Relaxed structures from a DFT study of the etch step Cl2(g) → 2 Cl (each on 1 Zr) (Cl2 breaking its Cl-Cl bond) on bare ZrN(100)

They can include metastable forms and reference structures, such as a clean host or a free molecule. Learned potentials proposed many of the starting structures, and made any amorphous part.

A slab (52 N and 52 Zr atoms), relaxed in r2SCAN+rVV10 with the first 52 atoms held:
104
Lattice="11.6696 0 0 0 11.6696 0 0 0 22.5" pbc="T T F"
N 0 0 6
Zr 2.244 0.449 6
N 4.488 0.898 6
Zr 6.732 1.347 6
N 8.977 1.795 6
Zr 11.221 2.244 6
N 1.795 2.693 6
Zr 4.04 3.142 6
N 6.284 3.591 6
Zr 8.528 4.04 6
N 10.772 4.488 6
Zr 1.347 4.937 6
N 3.591 5.386 6
Zr 5.835 5.835 6
N 8.079 6.284 6
Zr 10.323 6.732 6
N 0.898 7.181 6
Zr 3.142 7.63 6
N 5.386 8.079 6
Zr 7.63 8.528 6
N 9.874 8.977 6
Zr 0.449 9.425 6
N 2.693 9.874 6
Zr 4.937 10.323 6
N 7.181 10.772 6
Zr 9.425 11.221 6
Zr 0 0 8.289
N 2.244 0.449 8.289
Zr 4.488 0.898 8.289
N 6.732 1.347 8.289
Zr 8.977 1.795 8.289
N 11.221 2.244 8.289
Zr 1.795 2.693 8.289
N 4.04 3.142 8.289
Zr 6.284 3.591 8.289
N 8.528 4.04 8.289
Zr 10.772 4.488 8.289
N 1.347 4.937 8.289
Zr 3.591 5.386 8.289
N 5.835 5.835 8.289
Zr 8.079 6.284 8.289
N 10.323 6.732 8.289
Zr 0.898 7.181 8.289
N 3.142 7.63 8.289
Zr 5.386 8.079 8.289
N 7.63 8.528 8.289
Zr 9.874 8.977 8.289
N 0.449 9.425 8.289
Zr 2.693 9.874 8.289
N 4.937 10.323 8.289
Zr 7.181 10.772 8.289
N 9.425 11.221 8.289
N 0 0 10.606
Zr 2.244 0.448 10.58
N 4.488 0.897 10.606
Zr 6.733 1.346 10.581
N 8.977 1.796 10.606
Zr 11.22 2.244 10.58
N 1.795 2.693 10.608
Zr 4.039 3.141 10.58
N 6.283 3.591 10.607
Zr 8.528 4.04 10.579
N 10.772 4.488 10.607
Zr 1.347 4.938 10.579
N 3.591 5.385 10.607
Zr 5.835 5.835 10.58
N 8.078 6.283 10.606
Zr 10.323 6.733 10.581
N 0.897 7.181 10.604
Zr 3.142 7.63 10.581
N 5.387 8.079 10.606
Zr 7.631 8.528 10.58
N 9.874 8.977 10.604
Zr 0.449 9.425 10.581
N 2.693 9.874 10.605
Zr 4.937 10.323 10.58
N 7.181 10.771 10.606
Zr 9.425 11.22 10.58
Zr 4.489 0.897 12.778
Zr 8.976 1.795 12.777
Zr 1.795 2.692 12.778
Zr 6.284 3.59 12.777
Zr 10.771 4.489 12.778
Zr 3.591 5.387 12.778
Zr 8.079 6.285 12.777
Zr 0.898 7.183 12.777
Zr 5.385 8.079 12.777
Zr 9.875 8.976 12.777
Zr 2.692 9.873 12.777
Zr 7.182 10.772 12.777
Zr 0 11.668 12.777
N 2.244 0.45 12.92
N 6.732 1.346 12.922
N 11.221 2.245 12.919
N 4.039 3.142 12.92
N 8.528 4.04 12.919
N 1.347 4.936 12.919
N 5.835 5.835 12.92
N 10.323 6.732 12.922
N 3.142 7.629 12.923
N 7.63 8.528 12.92
N 0.449 9.426 12.923
N 4.938 10.323 12.921
N 9.425 11.221 12.921
